Relaxed point defects in MoBe3N4 (Pmn21)

Each is one defect in a periodic cell, named by the atoms that it adds and removes. Nearby atoms may have rearranged, and its site needn't be the most stable one. Unless it was free, the lattice is the bulk crystal's, which may come from another functional.

One Mo vacancy (Be48Mo15N64, charge -4, atomic moments summing to 1.4 μB), loosely relaxed in r2SCAN:
127
Lattice="-5.9087 0 9.3693 5.9087 0 9.3693 -5.9087 10.2035 0" pbc="T T T"
N -4.492 6.841 1.745
N -1.406 1.731 1.766
N -2.949 4.173 1.764
N -5.909 9.371 1.83
Be 0 0.931 2.348
Be -1.416 3.424 2.321
Mo -2.945 5.938 2.288
Be -4.422 8.466 2.33
N -2.956 0.825 4.148
N 0 0.92 4.109
N -4.387 3.363 4.082
N -2.953 5.941 4.147
N -5.909 6.036 4.083
N -7.443 8.476 4.09
N -4.375 8.477 4.09
N -1.606 3.317 4.162
Mo 0.001 4.256 4.341
Be -1.484 1.732 4.698
Be 1.484 1.732 4.698
Be -2.962 4.166 4.691
Be -4.438 6.821 4.676
Be -1.462 6.829 4.69
Be -2.954 9.284 4.685
Mo -5.909 9.356 4.653
N -4.491 1.711 6.41
N -1.423 1.717 6.446
N 1.423 1.718 6.446
N -2.955 4.196 6.425
N 0 4.273 6.442
N -7.342 6.839 6.411
N -4.476 6.838 6.411
N -1.438 6.84 6.443
N -8.863 9.284 6.436
N -2.954 9.284 6.436
N -5.908 4.265 6.478
N -5.909 9.36 6.504
Mo -2.963 0.855 7.02
Be 0.001 0.935 7.033
Mo 2.963 0.854 7.02
Be -1.417 3.425 6.953
Be 1.418 3.425 6.954
Mo -2.961 5.938 7.009
Be 0 5.944 6.951
Be -7.406 8.455 7.02
Be -4.411 8.455 7.02
Be -1.493 8.462 7.018
Be -4.466 3.391 7.127
Be -5.909 6.002 7.103
N -4.269 3.3 8.728
N -5.909 6.189 8.726
N -5.908 0.914 8.77
N 0 0.912 8.788
N -1.518 3.363 8.769
N 1.518 3.364 8.769
N 0 6.045 8.769
N -10.285 8.479 8.776
N -7.447 8.484 8.769
N -4.37 8.484 8.769
N -1.533 8.479 8.776
N -2.943 0.81 8.859
N 2.942 0.81 8.858
N -8.877 5.947 8.863
N -2.942 5.947 8.863
Be -1.473 1.737 9.349
Be 1.474 1.737 9.349
Mo -0.001 4.259 9.297
Mo -5.908 9.337 9.331
Mo -0.001 9.37 9.337
Be -4.516 1.855 9.372
Be 4.519 1.858 9.372
Be -3.054 4.155 9.353
Be 3.054 4.154 9.353
Be -7.308 6.731 9.357
Be -4.51 6.73 9.357
Be -1.465 6.823 9.351
Be 1.464 6.822 9.351
Be -8.86 9.269 9.365
Be -2.958 9.269 9.365
N -4.502 1.73 11.135
N -1.424 1.733 11.113
N 1.425 1.733 11.113
N -2.959 4.173 11.134
N -7.326 6.83 11.133
N -4.491 6.83 11.133
N -1.417 6.841 11.114
N -8.866 9.274 11.123
N -2.951 9.274 11.123
N 0.001 4.266 11.182
N -5.909 9.358 11.195
N -5.909 4.282 11.621
Mo -2.971 0.854 11.664
Be 0 0.929 11.693
Mo 2.971 0.853 11.664
Be -4.493 3.424 11.692
Be -1.482 3.386 11.692
Be 1.483 3.386 11.691
Be -5.908 5.943 11.701
Mo -2.964 5.938 11.658
Be 0 6.023 11.694
Be -7.394 8.459 11.701
Be -4.423 8.459 11.701
Be -1.485 8.466 11.699
N -2.953 0.825 13.517
N 0 0.922 13.45
N -4.301 3.317 13.531
N -1.522 3.362 13.451
N -2.957 5.942 13.517
N -5.909 6.126 13.543
N -7.45 8.487 13.462
N -4.368 8.487 13.462
Be -1.473 1.735 14.046
Be 1.473 1.735 14.046
Mo 0 4.26 14.025
Be -1.47 6.822 14.045
Mo -5.909 9.357 14.018
Be -2.946 4.166 14.061
Be -4.446 6.829 14.059
Be -2.955 9.284 14.054
N -1.417 1.711 15.78
N -2.953 4.195 15.795
N -4.471 6.84 15.812
N -5.909 9.357 15.867
Be 0 0.948 16.39
Mo -2.948 5.937 16.377
Be -4.415 8.462 16.388
Be -1.442 3.392 16.496
N -1.638 3.301 18.097

One Mo vacancy (Be48Mo15N64, charge -2, atomic moments summing to 2.6 μB), loosely relaxed in r2SCAN:
127
Lattice="-5.9087 0 9.3693 5.9087 0 9.3693 -5.9087 10.2035 0" pbc="T T T"
N -4.489 6.836 1.75
N -1.41 1.731 1.758
N -2.952 4.172 1.762
N -5.909 9.369 1.825
Be 0 0.933 2.345
Be -1.423 3.414 2.293
Mo -2.945 5.94 2.293
Be -4.42 8.468 2.33
N 0 0.924 4.104
N -4.381 3.372 4.093
N -1.543 3.361 4.13
N -5.909 6.025 4.095
N -7.442 8.473 4.09
N -4.376 8.473 4.089
N -2.95 0.837 4.151
N -2.951 5.94 4.152
Mo 0.001 4.257 4.642
Be -1.473 1.732 4.68
Be 1.473 1.732 4.68
Be -2.955 4.18 4.678
Be -4.434 6.824 4.673
Be -1.473 6.827 4.676
Be -2.953 9.281 4.676
Mo -5.909 9.356 4.652
N -4.488 1.716 6.411
N -1.425 1.728 6.438
N 1.425 1.728 6.438
N -2.947 4.191 6.424
N -7.344 6.834 6.414
N -4.473 6.834 6.414
N -1.428 6.838 6.437
N -8.863 9.283 6.432
N -2.953 9.283 6.432
N -5.909 4.266 6.52
N 0 4.269 6.508
N -5.909 9.361 6.503
Mo -2.961 0.849 7.005
Mo 2.961 0.849 7.005
Be 0 0.932 7.026
Be -1.482 3.383 7.008
Be 1.483 3.382 7.008
Mo -2.958 5.942 7.003
Be 0 6.029 7.01
Be -7.403 8.462 7.017
Be -4.413 8.462 7.017
Be -1.489 8.47 7.016
Be -4.457 3.383 7.09
Be -5.909 6.009 7.084
N -4.213 3.267 8.717
N -5.908 6.233 8.726
N -5.908 0.919 8.773
N 0 0.914 8.784
N -1.516 3.365 8.772
N 1.515 3.365 8.772
N 0 6.035 8.775
N -10.287 8.476 8.776
N -7.451 8.485 8.767
N -4.366 8.485 8.767
N -1.53 8.476 8.776
N -2.949 0.822 8.852
N 2.948 0.822 8.852
N -8.868 5.94 8.857
N -2.95 5.941 8.857
Mo 0 4.26 9.332
Mo -5.909 9.34 9.327
Mo 0 9.367 9.338
Be -1.468 1.73 9.356
Be 1.468 1.729 9.356
Be -4.485 1.794 9.371
Be 4.486 1.794 9.371
Be -3.01 4.168 9.366
Be 3.01 4.167 9.365
Be -7.333 6.776 9.356
Be -4.484 6.776 9.356
Be -1.469 6.83 9.359
Be 1.47 6.83 9.359
Be -8.864 9.269 9.365
Be -2.954 9.27 9.365
N -4.499 1.731 11.127
N -1.423 1.735 11.116
N 1.423 1.735 11.116
N -2.956 4.172 11.132
N -7.33 6.831 11.128
N -4.488 6.832 11.128
N -1.419 6.837 11.119
N -8.865 9.276 11.122
N -2.952 9.276 11.122
N 0 4.266 11.192
N -5.909 9.361 11.188
N -5.909 4.275 11.449
Mo -2.966 0.852 11.665
Be 0 0.928 11.695
Mo 2.966 0.852 11.665
Be -4.486 3.414 11.664
Be -1.49 3.379 11.703
Be 1.49 3.378 11.703
Be -5.909 5.947 11.653
Mo -2.963 5.94 11.662
Be 0 6.028 11.704
Be -7.393 8.463 11.697
Be -4.424 8.463 11.697
Be -1.488 8.468 11.699
N -2.959 0.837 13.52
N 0 0.923 13.453
N -4.365 3.361 13.499
N -1.527 3.372 13.462
N -2.959 5.941 13.521
N -5.909 6.042 13.505
N -7.444 8.475 13.459
N -4.374 8.475 13.459
Be -1.472 1.732 14.042
Be 1.472 1.732 14.041
Be -2.953 4.18 14.047
Mo 0 4.257 14.042
Be -4.436 6.827 14.045
Be -1.474 6.824 14.042
Be -2.956 9.281 14.045
Mo -5.909 9.357 14.016
N -1.42 1.716 15.781
N -2.961 4.19 15.793
N -4.481 6.838 15.806
N -5.909 9.363 15.868
Be 0 0.941 16.388
Mo -2.95 5.941 16.372
Be -4.419 8.469 16.385
Be -1.452 3.384 16.458
N -1.695 3.266 18.085

One Mo vacancy (Be48Mo15N64, charge -5, atomic moments summing to 0.7 μB), loosely relaxed in r2SCAN:
127
Lattice="-5.9087 0 9.3693 5.9087 0 9.3693 -5.9087 10.2035 0" pbc="T T T"
N -4.498 6.838 1.748
N -1.408 1.729 1.764
N -2.962 4.173 1.773
N -5.909 9.374 1.829
Be 0 0.932 2.339
Be -1.406 3.437 2.286
Mo -2.951 5.938 2.287
Be -4.424 8.464 2.325
N -2.953 0.826 4.142
N 0.001 0.922 4.103
N -4.381 3.352 4.099
N -2.953 5.942 4.145
N -5.908 6.044 4.098
N -7.443 8.477 4.086
N -4.374 8.477 4.086
N -1.601 3.316 4.153
Mo 0 4.254 4.342
Be -1.487 1.736 4.698
Be 1.487 1.736 4.699
Be -2.958 4.158 4.694
Be -4.44 6.82 4.681
Be -1.458 6.827 4.688
Be -2.953 9.285 4.685
Mo -5.909 9.358 4.651
N -4.493 1.696 6.414
N -1.42 1.723 6.442
N 1.421 1.724 6.442
N -2.931 4.202 6.422
N 0 4.284 6.421
N -7.339 6.838 6.415
N -4.478 6.838 6.414
N -1.438 6.844 6.436
N -8.86 9.282 6.429
N -2.957 9.281 6.429
N -5.909 4.269 6.487
N -5.909 9.359 6.498
Mo -2.957 0.85 7.026
Mo 2.958 0.85 7.025
Be 0.001 0.943 7.025
Be -1.4 3.428 6.956
Be 1.4 3.428 6.957
Mo -2.961 5.94 7.011
Be 0 5.946 6.96
Be -7.41 8.455 7.012
Be -4.406 8.454 7.012
Be -1.5 8.461 7.015
Be -5.909 5.993 7.09
Be -4.451 3.385 7.19
N -4.249 3.313 8.743
N -5.909 6.221 8.721
N -5.908 0.918 8.771
N 0 0.901 8.782
N -1.482 3.351 8.758
N 1.483 3.353 8.759
N 0 6.057 8.753
N -10.286 8.483 8.772
N -7.444 8.471 8.763
N -4.373 8.47 8.763
N -1.531 8.483 8.772
N -2.917 0.779 8.856
N 2.915 0.779 8.855
N -8.889 5.951 8.865
N -2.93 5.95 8.865
Be -1.47 1.737 9.346
Be 1.47 1.738 9.345
Be -3.068 4.133 9.345
Be 3.068 4.133 9.345
Mo 0 4.271 9.322
Be -1.45 6.823 9.347
Be 1.449 6.822 9.347
Mo -5.909 9.324 9.327
Mo 0 9.377 9.335
Be -4.523 1.916 9.361
Be 4.526 1.919 9.361
Be -7.325 6.724 9.363
Be -4.493 6.723 9.363
Be -8.857 9.258 9.361
Be -2.96 9.258 9.36
N -4.5 1.729 11.134
N -1.421 1.736 11.111
N 1.421 1.736 11.111
N -2.947 4.173 11.143
N -7.327 6.828 11.129
N -4.49 6.828 11.13
N -1.411 6.838 11.117
N -8.866 9.269 11.12
N -2.951 9.27 11.119
N 0 4.265 11.218
N -5.909 9.357 11.189
N -5.91 4.296 11.61
Mo -2.965 0.85 11.658
Be 0 0.932 11.695
Mo 2.966 0.851 11.657
Be -4.504 3.436 11.656
Be -1.47 3.388 11.713
Be 1.469 3.388 11.713
Be -5.909 5.942 11.704
Mo -2.957 5.938 11.656
Be 0 6.008 11.709
Be -7.395 8.456 11.698
Be -4.421 8.456 11.698
Be -1.485 8.464 11.694
N -2.957 0.826 13.512
N 0 0.92 13.451
N -4.308 3.317 13.522
N -1.528 3.351 13.469
N -2.956 5.942 13.515
N -5.909 6.127 13.537
N -7.45 8.487 13.457
N -4.367 8.488 13.457
Mo 0 4.264 14.031
Mo -5.909 9.359 14.016
Be -1.479 1.733 14.059
Be 1.479 1.733 14.058
Be -2.951 4.157 14.063
Be -4.451 6.826 14.058
Be -1.468 6.821 14.05
Be -2.955 9.286 14.054
N -1.415 1.696 15.784
N -2.977 4.202 15.791
N -4.471 6.844 15.805
N -5.909 9.352 15.865
Be 0 0.956 16.394
Mo -2.948 5.941 16.381
Be -4.408 8.462 16.385
Be -1.458 3.386 16.559
N -1.657 3.316 18.113

One Mo vacancy (Be48Mo15N64, charge -3, atomic moments summing to 0.7 μB), loosely relaxed in r2SCAN:
127
Lattice="-5.9087 0 9.3693 5.9087 0 9.3693 -5.9087 10.2035 0" pbc="T T T"
N -4.49 6.837 1.747
N -1.409 1.728 1.764
N -2.955 4.172 1.763
N -5.909 9.369 1.825
Be 0 0.935 2.349
Be -1.415 3.423 2.321
Mo -2.943 5.937 2.294
Be -4.42 8.466 2.33
N 0 0.92 4.107
N -4.393 3.369 4.091
N -5.909 6.027 4.09
N -7.442 8.475 4.09
N -4.375 8.475 4.09
N -2.958 0.827 4.154
N -1.605 3.322 4.155
N -2.954 5.941 4.153
Mo 0 4.259 4.353
Be -1.481 1.733 4.692
Be 1.481 1.733 4.693
Be -2.96 4.169 4.689
Be -4.436 6.824 4.675
Be -1.462 6.831 4.686
Be -2.953 9.283 4.683
Mo -5.909 9.355 4.655
N -4.488 1.719 6.415
N -1.424 1.715 6.445
N 1.424 1.715 6.445
N -2.956 4.193 6.429
N 0.001 4.27 6.422
N -7.34 6.837 6.416
N -4.477 6.837 6.415
N -1.434 6.842 6.442
N -8.863 9.285 6.438
N -2.953 9.285 6.439
N -5.908 4.267 6.518
N -5.909 9.36 6.504
Be -1.418 3.42 6.948
Be 1.419 3.419 6.948
Be 0 5.947 6.946
Mo -2.957 0.852 7.009
Be 0 0.929 7.031
Mo 2.957 0.852 7.01
Mo -2.956 5.942 7
Be -7.404 8.46 7.018
Be -4.412 8.459 7.018
Be -1.488 8.466 7.02
Be -4.457 3.391 7.095
Be -5.908 6.006 7.084
N -4.218 3.272 8.721
N -5.909 6.222 8.729
N -5.908 0.923 8.776
N 0 0.911 8.788
N -1.518 3.363 8.762
N 1.517 3.363 8.762
N 0 6.035 8.767
N -10.287 8.478 8.779
N -7.45 8.483 8.771
N -4.366 8.484 8.771
N -1.531 8.478 8.779
N -2.947 0.824 8.857
N 2.946 0.824 8.857
N -8.869 5.941 8.858
N -2.95 5.941 8.858
Mo -0.001 4.26 9.304
Mo -5.908 9.338 9.332
Mo 0 9.366 9.337
Be -1.468 1.736 9.354
Be 1.469 1.736 9.353
Be -4.491 1.807 9.382
Be 4.493 1.808 9.382
Be -3.012 4.168 9.364
Be 3.011 4.166 9.363
Be -7.331 6.76 9.366
Be -4.487 6.76 9.366
Be -1.467 6.823 9.353
Be 1.467 6.822 9.353
Be -8.864 9.272 9.37
Be -2.953 9.273 9.369
N -4.499 1.728 11.134
N -1.422 1.735 11.116
N 1.422 1.735 11.116
N -2.954 4.173 11.133
N -7.329 6.831 11.133
N -4.488 6.832 11.133
N -1.419 6.837 11.116
N -8.866 9.278 11.124
N -2.951 9.278 11.124
N 0 4.267 11.181
N -5.909 9.359 11.192
N -5.909 4.274 11.578
Mo -2.962 0.855 11.669
Be 0 0.93 11.697
Mo 2.962 0.855 11.669
Be -4.494 3.422 11.692
Be -1.482 3.384 11.697
Be 1.483 3.384 11.697
Be -5.909 5.934 11.691
Mo -2.966 5.938 11.664
Be 0 6.022 11.696
Be -7.394 8.462 11.703
Be -4.422 8.462 11.703
Be -1.488 8.466 11.699
N -2.951 0.827 13.523
N 0 0.922 13.456
N -4.303 3.321 13.525
N -1.516 3.368 13.46
N -2.956 5.942 13.523
N -5.909 6.121 13.534
N -7.448 8.486 13.464
N -4.369 8.487 13.464
Be -1.47 1.734 14.046
Be 1.47 1.733 14.045
Mo 0 4.261 14.043
Be -1.472 6.824 14.045
Mo -5.909 9.358 14.017
Be -2.949 4.169 14.058
Be -4.446 6.831 14.054
Be -2.955 9.283 14.052
N -1.42 1.719 15.785
N -2.951 4.193 15.798
N -4.474 6.842 15.811
N -5.909 9.364 15.87
Be 0 0.946 16.392
Mo -2.952 5.941 16.369
Be -4.42 8.466 16.389
Be -1.451 3.392 16.463
N -1.689 3.273 18.09

One Mo vacancy (Be48Mo15N64, charge -1, atomic moments summing to 0.6 μB), loosely relaxed in r2SCAN:
127
Lattice="-5.9087 0 9.3693 5.9087 0 9.3693 -5.9087 10.2035 0" pbc="T T T"
N -1.411 1.73 1.759
N -2.958 4.174 1.764
N -4.486 6.831 1.754
N -5.909 9.366 1.827
Be 0 0.934 2.348
Be -1.424 3.415 2.275
Mo -2.944 5.94 2.303
Be -4.42 8.467 2.334
N 0 0.924 4.105
N -4.385 3.374 4.097
N -1.537 3.365 4.117
N -5.909 6.022 4.096
N -7.442 8.472 4.092
N -4.375 8.472 4.092
N -2.952 0.84 4.153
N -2.952 5.939 4.157
Mo 0 4.257 4.639
Mo -5.909 9.358 4.648
Be -1.471 1.732 4.677
Be 1.472 1.732 4.677
Be -2.954 4.179 4.675
Be -4.435 6.825 4.669
Be -1.471 6.827 4.673
Be -2.951 9.28 4.673
N -4.49 1.721 6.414
N -1.428 1.725 6.44
N 1.428 1.725 6.44
N -2.949 4.188 6.429
N -7.34 6.832 6.418
N -4.477 6.832 6.418
N -1.426 6.836 6.437
N -8.867 9.285 6.431
N -2.949 9.286 6.431
N -5.909 4.276 6.54
N 0 4.267 6.515
N -5.908 9.361 6.504
Mo -2.962 0.848 7.001
Mo 2.962 0.848 7.001
Be 0 0.926 7.02
Be -1.484 3.38 7.011
Be 1.484 3.38 7.011
Mo -2.956 5.939 6.992
Be 0 6.026 7.011
Be -7.404 8.464 6.998
Be -4.412 8.463 6.998
Be -1.485 8.469 7.019
Be -4.461 3.387 7.085
Be -5.909 6.013 7.066
N -4.204 3.257 8.722
N -5.908 6.304 8.73
N -7.46 8.491 8.749
N -4.357 8.492 8.749
N -5.908 0.918 8.779
N 0 0.911 8.787
N -1.522 3.364 8.772
N 1.522 3.363 8.772
N 0 6.034 8.779
N -10.287 8.47 8.779
N -1.53 8.47 8.779
N -2.942 0.823 8.858
N 2.94 0.823 8.858
N -8.862 5.936 8.855
N -2.955 5.936 8.855
Mo 0 4.255 9.325
Mo -5.909 9.353 9.322
Mo 0 9.361 9.345
Be -1.47 1.732 9.364
Be 1.469 1.731 9.365
Be -4.494 1.782 9.385
Be 4.496 1.781 9.385
Be -3.002 4.172 9.376
Be 3.001 4.17 9.376
Be -7.363 6.781 9.37
Be -4.453 6.78 9.371
Be -1.47 6.826 9.363
Be 1.472 6.826 9.363
Be -8.878 9.265 9.38
Be -2.939 9.264 9.38
N -4.497 1.73 11.128
N -1.423 1.735 11.12
N 1.423 1.735 11.12
N -2.95 4.174 11.134
N -7.33 6.837 11.12
N -4.487 6.837 11.12
N -1.422 6.831 11.123
N -8.865 9.275 11.126
N -2.952 9.275 11.126
N 0 4.266 11.183
N -5.909 9.359 11.174
N -5.908 4.275 11.378
Be -4.485 3.414 11.645
Be -5.908 5.952 11.638
Mo -2.966 0.853 11.671
Be 0 0.933 11.697
Mo 2.965 0.852 11.672
Be -1.486 3.379 11.704
Be 1.486 3.378 11.704
Mo -2.964 5.94 11.672
Be 0 6.025 11.702
Be -7.395 8.464 11.7
Be -4.422 8.464 11.7
Be -1.488 8.467 11.703
N -2.957 0.839 13.522
N 0 0.92 13.455
N -4.371 3.365 13.486
N -1.524 3.374 13.466
N -2.957 5.939 13.527
N -5.908 6.035 13.489
N -7.439 8.474 13.459
N -4.378 8.474 13.459
Be -1.47 1.732 14.04
Be 1.47 1.732 14.04
Be -2.955 4.179 14.045
Mo 0 4.26 14.047
Be -4.437 6.827 14.042
Be -1.473 6.825 14.038
Be -2.957 9.28 14.043
Mo -5.909 9.356 14.024
N -1.418 1.721 15.783
N -2.959 4.188 15.797
N -4.482 6.836 15.807
N -5.909 9.363 15.877
Be 0 0.934 16.396
Mo -2.952 5.939 16.361
Be -4.423 8.469 16.389
Be -1.449 3.387 16.453
N -1.707 3.255 18.09

One interstitial N atom (Be48Mo16N65, charge +1), loosely relaxed in r2SCAN:
129
Lattice="-5.9087 0 9.3693 5.9087 0 9.3693 -5.9087 10.2035 0" pbc="T T T"
N -1.411 1.737 1.747
N -2.923 4.192 1.746
N -4.466 6.848 1.75
N -5.897 9.372 1.816
Be 0.012 0.937 2.336
Be -1.471 3.368 2.337
Mo -2.938 5.953 2.325
Be -4.407 8.488 2.335
N -4.281 3.319 4.032
N 0.012 0.924 4.095
N -1.494 3.361 4.084
N -5.897 6.118 4.103
N -7.432 8.486 4.093
N -4.361 8.486 4.092
N -2.931 0.826 4.165
N -2.938 5.944 4.174
Be -1.448 1.725 4.677
Be 1.471 1.725 4.677
Be -2.922 4.139 4.671
Mo 0.01 4.265 4.658
Be -1.444 6.844 4.676
Be -4.405 6.86 4.686
Be -2.94 9.281 4.676
Mo -5.896 9.364 4.651
N -5.291 4.182 6.217
N -4.447 1.749 6.443
N -1.398 1.728 6.447
N 1.421 1.727 6.447
N -7.324 6.848 6.434
N -4.468 6.848 6.434
N -8.857 9.271 6.439
N -2.937 9.27 6.438
N -2.794 4.18 6.455
N 0.012 4.266 6.51
N -1.397 6.843 6.451
N -5.897 9.362 6.51
Mo -2.927 0.833 6.994
Mo 2.949 0.831 6.995
Be 0.012 0.915 7.027
Be -1.398 3.372 7.037
Be 1.423 3.371 7.037
Mo -2.911 5.949 6.998
Be 0.012 6.008 7.038
Be -7.408 8.51 7.02
Be -4.385 8.509 7.02
Be -1.464 8.49 7.027
Be -4.13 3.326 7.084
Be -5.896 6.483 7.168
N -2.942 0.844 8.844
N 2.964 0.844 8.844
N -5.897 0.945 8.78
N 0.012 0.92 8.784
N -7.432 3.393 8.776
N -4.361 3.393 8.777
N -1.491 3.381 8.823
N 1.515 3.382 8.823
N -8.863 5.947 8.841
N -2.932 5.948 8.841
N -5.897 6.031 8.766
N 0.012 6.005 8.814
N -10.278 8.478 8.781
N -7.429 8.471 8.78
N -4.365 8.472 8.779
N -1.516 8.478 8.782
Mo -5.896 9.362 9.347
Mo 0.012 9.374 9.335
Be -4.43 1.731 9.368
Be -1.453 1.718 9.369
Be 1.476 1.719 9.37
Be 4.453 1.731 9.368
Be -2.935 4.19 9.383
Be 2.959 4.189 9.383
Mo -5.897 4.266 9.355
Mo 0.012 4.263 9.431
Be -7.385 6.844 9.38
Be -4.408 6.845 9.38
Be -1.456 6.846 9.369
Be 1.48 6.846 9.369
Be -8.854 9.275 9.368
Be -2.94 9.276 9.368
N -4.475 1.737 11.116
N -1.417 1.713 11.109
N 1.44 1.714 11.109
N -2.962 4.192 11.115
N -7.321 6.837 11.122
N -4.473 6.838 11.122
N -1.419 6.847 11.119
N -8.85 9.278 11.121
N -2.943 9.278 11.121
N -5.897 4.274 11.191
N -5.898 9.366 11.195
N 0.012 4.283 11.334
Mo -2.949 0.837 11.683
Mo 2.971 0.837 11.683
Be 0.012 0.934 11.713
Be -1.555 3.326 11.709
Be 1.578 3.327 11.709
Be -4.414 3.368 11.706
Mo -2.947 5.955 11.692
Be -5.897 6.053 11.721
Be 0.012 6.116 11.675
Be -7.383 8.482 11.714
Be -4.41 8.482 11.713
Be -1.478 8.487 11.705
N -1.605 3.318 13.4
N -2.956 0.826 13.534
N 0.012 0.936 13.472
N -4.392 3.362 13.452
N -2.948 5.944 13.542
N -5.897 6.036 13.467
N -7.425 8.479 13.469
N -4.369 8.479 13.468
Mo 0.013 4.314 13.655
Be -1.478 1.748 14.035
Be 1.501 1.747 14.036
Be -2.963 4.137 14.039
Be -4.44 6.844 14.045
Be -2.945 9.281 14.045
Mo -5.897 9.377 14.028
Be -1.48 6.86 14.055
N -0.595 4.173 15.585
N -1.438 1.747 15.811
N -3.09 4.18 15.823
N -4.487 6.842 15.821
N -5.897 9.389 15.883
Be 0.012 0.961 16.397
Mo -2.971 5.949 16.368
Be -4.42 8.49 16.396
Be -1.755 3.323 16.452

One interstitial N atom (Be48Mo16N65, charge +3), loosely relaxed in r2SCAN:
129
Lattice="-5.9087 0 9.3693 5.9087 0 9.3693 -5.9087 10.2035 0" pbc="T T T"
N -1.445 1.724 1.767
N -2.962 4.158 1.775
N -4.483 6.817 1.761
N -5.909 9.367 1.825
Mo -2.956 5.945 2.316
Be -4.432 8.472 2.34
Be 0 0.913 2.356
Be -1.841 3.175 2.517
N 0 0.935 4.106
N -4.382 3.372 4.116
N -5.909 6.014 4.118
N -7.441 8.477 4.086
N -4.377 8.477 4.086
N -2.964 0.825 4.151
N -1.562 3.365 4.153
N -2.954 5.941 4.151
Be -1.471 1.697 4.712
Be 1.471 1.698 4.712
Be -2.959 4.199 4.709
Mo -0.001 4.24 4.702
Be -1.481 6.834 4.701
Be -4.42 6.857 4.662
Be -2.952 9.262 4.68
Mo -5.909 9.361 4.65
N -4.477 1.707 6.431
N -2.943 4.187 6.44
N -1.422 6.826 6.444
N -7.363 6.879 6.398
N -4.455 6.879 6.398
N -8.875 9.277 6.437
N -2.941 9.277 6.437
N -1.427 1.726 6.455
N 1.428 1.726 6.455
N -0.001 4.27 6.526
N -5.909 9.374 6.501
N -5.909 4.192 6.555
Be -4.284 3.288 6.917
Mo -2.949 0.823 7.016
Mo 2.949 0.823 7.017
Be 0 0.927 7.032
Be -1.493 3.356 7.043
Be 1.494 3.356 7.043
Mo -2.949 5.964 7.01
Be -5.909 6.387 6.986
Be -7.414 8.515 7.015
Be -4.403 8.516 7.015
Be -1.478 8.481 7.032
Be 0 6.047 7.053
Mo -5.913 4.307 8.498
N -5.908 6.148 8.681
N -5.908 0.936 8.792
N 0 0.932 8.789
N -7.463 3.371 8.79
N -4.356 3.373 8.788
N -1.528 3.375 8.794
N 1.529 3.375 8.793
N 0 6.02 8.796
N -10.291 8.469 8.785
N -7.442 8.492 8.769
N -4.375 8.493 8.769
N -1.526 8.468 8.786
N -2.959 0.837 8.868
N 2.957 0.836 8.868
N -8.86 5.946 8.855
N -2.959 5.945 8.855
Mo -5.908 9.372 9.335
Mo -0.001 9.364 9.339
Be -4.453 1.724 9.374
Be -1.466 1.723 9.367
Be 1.466 1.723 9.368
Be 4.452 1.722 9.375
Be -2.947 4.18 9.38
Be 2.947 4.18 9.381
Mo 0.002 4.257 9.356
Be -1.462 6.838 9.366
Be 1.462 6.839 9.366
Be -7.375 6.862 9.351
Be -4.442 6.863 9.351
Be -8.866 9.267 9.358
Be -2.952 9.267 9.358
N -5.906 4.519 10.671
N -4.465 1.725 11.136
N -1.418 1.719 11.136
N 1.418 1.72 11.136
N -2.946 4.158 11.144
N -7.32 6.838 11.106
N -4.497 6.839 11.107
N -1.426 6.817 11.13
N -8.861 9.241 11.117
N -2.955 9.242 11.118
N -0.001 4.258 11.223
N -5.909 9.36 11.196
N -5.91 3.75 11.494
Mo -2.928 0.794 11.673
Mo 2.927 0.794 11.673
Be 0 0.907 11.715
Be -1.455 3.358 11.693
Be 1.455 3.358 11.694
Mo -2.954 5.946 11.685
Be 0 6.017 11.702
Be -7.403 8.506 11.705
Be -4.414 8.506 11.705
Be -1.476 8.472 11.71
Be -4.068 3.175 11.885
Be -5.909 6.489 11.861
N -2.946 0.826 13.52
N 0 0.915 13.471
N -4.348 3.366 13.521
N -1.526 3.372 13.486
N -2.957 5.942 13.52
N -5.909 5.996 13.459
N -7.432 8.454 13.464
N -4.385 8.455 13.464
Be -1.462 1.696 14.041
Be 1.462 1.696 14.041
Mo 0.001 4.255 13.995
Be -1.489 6.857 14.031
Be -2.956 9.262 14.049
Mo -5.909 9.356 14.036
Be -2.95 4.199 14.077
Be -4.428 6.835 14.071
N -1.432 1.707 15.799
N -2.966 4.186 15.809
N -4.485 6.825 15.814
N -5.909 9.36 15.884
Be -1.624 3.289 16.286
Be 0 0.916 16.398
Mo -2.958 5.961 16.381
Be -4.43 8.48 16.401
